Relaxed point defects in AsInZnAl2Se4 (P1)

Each is one defect in a periodic cell, named by the atoms that it adds and removes. Nearby atoms may have rearranged, and its site needn't be the most stable one. Unless it was free, the lattice is the bulk crystal's, which may come from another functional.

N in place of one Se atom (Al12As6In6NSe23Zn6, charge +1), loosely relaxed in r2SCAN+rVV10:
54
Lattice="-8.1754 -2.446 -6.3415 3.4687 -7.8449 6.3279 -9.9535 7.6328 6.4189" pbc="T T T"
Se -9.377 -1.856 -2.337
Zn -8.076 -3.843 -1.811
Zn -12.496 1.236 -1.699
Se -10.133 1.692 -1.111
Se -5.746 -3.637 -0.999
Al -2.362 -0.444 -0.503
Al -9.186 -0.405 -0.422
Al -4.929 -5.818 -0.236
As -2.52 -5.222 0.023
As -9.059 -5.174 0.058
As -6.828 -0.043 0.056
As -0.037 -0.009 0.059
Al -7.666 -7.122 0.715
Al -5.7 -2.052 0.816
Al -10.135 3.154 0.808
N -5.883 -6.832 0.942
Se -10.316 -1.314 1.528
Se -3.477 -1.314 1.489
Se -14.786 3.862 1.55
In -4.809 -8.401 1.888
In -2.246 -3.605 2.021
In -6.601 1.604 2.046
In -9.028 -3.568 2.092
In -13.517 1.6 2.122
Se -2.295 -8.185 2.647
Se 0.216 -3.074 2.741
Se -4.133 2.228 2.653
Se -6.56 -3.095 2.787
Se -11.045 2.116 2.767
Se -7.937 0.556 4.04
Se -10.366 -4.621 4.075
Se -3.505 -4.638 4.059
Se -14.817 0.528 4.105
Se -12.575 5.661 4.091
Zn -2.207 -6.663 4.615
Zn -6.671 -1.461 4.632
Zn -13.542 -1.466 4.669
Zn -11.276 3.642 4.692
Se 0.14 -6.203 5.157
Se -11.165 -1.02 5.229
Se -4.293 -1.023 5.25
Se -8.897 4.14 5.279
Al -10.172 -3.101 5.912
Al -3.277 -3.119 5.884
Al -7.842 2.057 5.904
As -7.822 -2.673 6.418
As -5.493 2.46 6.419
Al -11.229 0.438 7.145
Al -4.366 0.44 7.167
Al -8.843 5.617 7.194
Se -4.426 -3.982 7.843
Se -9.009 1.166 7.841
In -7.758 -1.09 8.462
Se -5.288 -0.614 9.122

N in place of one Se atom (Al12As6In6NSe23Zn6, charge +3, atomic moments summing to 1.3 μB), loosely relaxed in r2SCAN+rVV10:
54
Lattice="-8.1754 -2.446 -6.3415 3.4687 -7.8449 6.3279 -9.9535 7.6328 6.4189" pbc="T T T"
As -8.172 -2.452 -6.307
In -7.719 -1.231 -4.107
Se -9.416 -1.88 -2.316
Zn -8.073 -3.911 -1.848
Zn -12.445 1.222 -1.635
Se -5.659 -3.428 -1.539
Se -10.094 1.665 -1.044
Al -4.977 -5.501 -0.501
Al -9.129 -0.434 -0.411
Al -2.382 -0.384 -0.365
As -2.574 -5.199 0.018
As -6.781 -0.161 0.174
Al -5.598 -2.286 0.527
Al -7.84 -6.864 0.724
N -6.274 -5.81 0.83
Al -10.167 3.094 0.889
Se -3.58 -1.388 1.525
Se -14.825 3.861 1.474
Se -10.253 -1.336 1.551
Se -6.388 -4.335 1.984
In -9.204 -3.719 1.983
In -2.258 -3.637 2.05
In -13.59 1.607 2.114
In -6.53 1.593 2.09
Se 0.209 -3.096 2.652
Se -4.061 2.293 2.662
Se -1.979 -8.118 2.77
Se -11.134 2.071 2.817
Se -7.99 0.547 4.026
Se -3.553 -4.71 4.085
Se -10.318 -4.649 4.083
Se -14.907 0.517 4.131
Se -12.481 5.747 4.19
Zn -13.527 -1.44 4.647
Zn -11.262 3.643 4.716
Zn -2.17 -6.654 4.765
Zn -6.724 -1.173 5.111
Se -11.167 -0.978 5.213
Se -4.342 -0.982 5.193
Se -8.869 4.114 5.179
Se 0.201 -6.09 5.273
Al -10.198 -3.07 5.888
Al -3.509 -3.135 5.889
Al -7.838 2.07 5.893
As -1.15 -2.69 6.175
As -5.484 2.448 6.428
As -7.863 -2.736 6.477
Al -11.212 0.501 7.112
Al -8.84 5.54 7.092
Al -4.336 0.448 7.174
Se -8.991 1.196 7.839
Se -4.475 -4.037 7.896
In -7.748 -1.067 8.496
Se -5.25 -0.597 9.117

N in place of one Se atom (Al12As6In6NSe23Zn6, atomic moments summing to 0.6 μB), loosely relaxed in r2SCAN+rVV10:
54
Lattice="-8.1754 -2.446 -6.3415 3.4687 -7.8449 6.3279 -9.9535 7.6328 6.4189" pbc="T T T"
Se -9.361 -1.854 -2.364
Zn -8.074 -3.858 -1.8
Zn -12.504 1.224 -1.699
Se -10.142 1.686 -1.119
Se -5.73 -3.639 -1.042
Al -9.177 -0.411 -0.454
Al -2.369 -0.44 -0.505
Al -4.928 -5.813 -0.257
As -9.087 -5.175 0.034
As -2.523 -5.235 0.023
As -6.825 -0.045 0.04
As -0.045 -0.005 0.043
Al -7.687 -7.113 0.703
Al -5.703 -2.068 0.775
Al -10.14 3.142 0.8
N -5.895 -6.827 0.917
Se -10.32 -1.314 1.49
Se -3.49 -1.335 1.467
Se -14.796 3.848 1.524
In -4.813 -8.398 1.877
In -2.238 -3.616 2.021
In -6.585 1.584 2.043
In -9.038 -3.573 2.069
In -13.526 1.588 2.127
Se -2.298 -8.193 2.638
Se 0.22 -3.064 2.714
Se -4.121 2.222 2.652
Se -6.573 -3.093 2.75
Se -11.052 2.108 2.754
Se -3.515 -4.639 4.049
Se -7.93 0.542 4.034
Se -10.361 -4.622 4.059
Se -14.834 0.518 4.091
Se -12.559 5.673 4.081
Zn -2.213 -6.661 4.596
Zn -6.673 -1.489 4.629
Zn -13.549 -1.478 4.652
Zn -11.297 3.632 4.685
Se 0.136 -6.204 5.152
Se -11.168 -1.033 5.221
Se -4.299 -1.044 5.232
Se -8.913 4.12 5.269
Al -10.174 -3.111 5.903
Al -3.283 -3.136 5.886
Al -7.848 2.047 5.898
As -7.831 -2.693 6.411
As -5.504 2.455 6.413
Al -11.236 0.432 7.135
Al -4.369 0.431 7.134
Al -8.854 5.612 7.171
Se -4.436 -4.013 7.835
Se -9.013 1.149 7.832
In -7.748 -1.102 8.448
Se -5.275 -0.613 9.094

N in place of one Se atom (Al12As6In6NSe23Zn6, charge +2, atomic moments summing to 0.6 μB), loosely relaxed in r2SCAN+rVV10:
54
Lattice="-8.1754 -2.446 -6.3415 3.4687 -7.8449 6.3279 -9.9535 7.6328 6.4189" pbc="T T T"
As -8.184 -2.442 -6.301
In -7.724 -1.215 -4.106
Se -9.409 -1.866 -2.307
Zn -8.077 -3.896 -1.846
Zn -12.451 1.222 -1.644
Se -5.657 -3.438 -1.545
Se -10.099 1.665 -1.044
Al -4.966 -5.522 -0.519
Al -9.133 -0.427 -0.392
Al -2.38 -0.383 -0.365
As -2.573 -5.211 0.025
As -13.659 0.021 0.091
As -6.794 -0.165 0.181
Al -5.602 -2.286 0.511
Al -7.845 -6.871 0.707
N -6.27 -5.821 0.81
Al -10.155 3.097 0.882
Se -10.269 -1.351 1.548
Se -3.584 -1.401 1.517
Se -14.821 3.843 1.468
Se -6.384 -4.344 1.965
In -9.205 -3.732 1.983
In -2.248 -3.643 2.045
In -13.575 1.596 2.149
In -6.499 1.592 2.092
Se 0.205 -3.084 2.658
Se -4.043 2.296 2.664
Se -1.988 -8.109 2.768
Se -11.114 2.088 2.815
Se -7.971 0.564 4.025
Se -3.554 -4.707 4.075
Se -10.323 -4.641 4.09
Se -14.914 0.508 4.11
Se -12.482 5.74 4.192
Zn -13.526 -1.428 4.657
Zn -11.269 3.647 4.729
Zn -2.18 -6.661 4.783
Zn -6.728 -1.168 5.113
Se -11.165 -0.984 5.214
Se -4.347 -0.982 5.201
Se -8.875 4.114 5.195
Se 0.182 -6.109 5.273
Al -10.198 -3.064 5.892
Al -3.495 -3.134 5.876
Al -7.83 2.073 5.905
As -1.143 -2.688 6.17
As -7.862 -2.734 6.481
Al -11.213 0.491 7.107
Al -8.851 5.554 7.1
Al -4.355 0.456 7.179
Se -8.999 1.19 7.832
Se -4.46 -4.041 7.882
In -7.751 -1.067 8.506
Se -5.258 -0.596 9.118
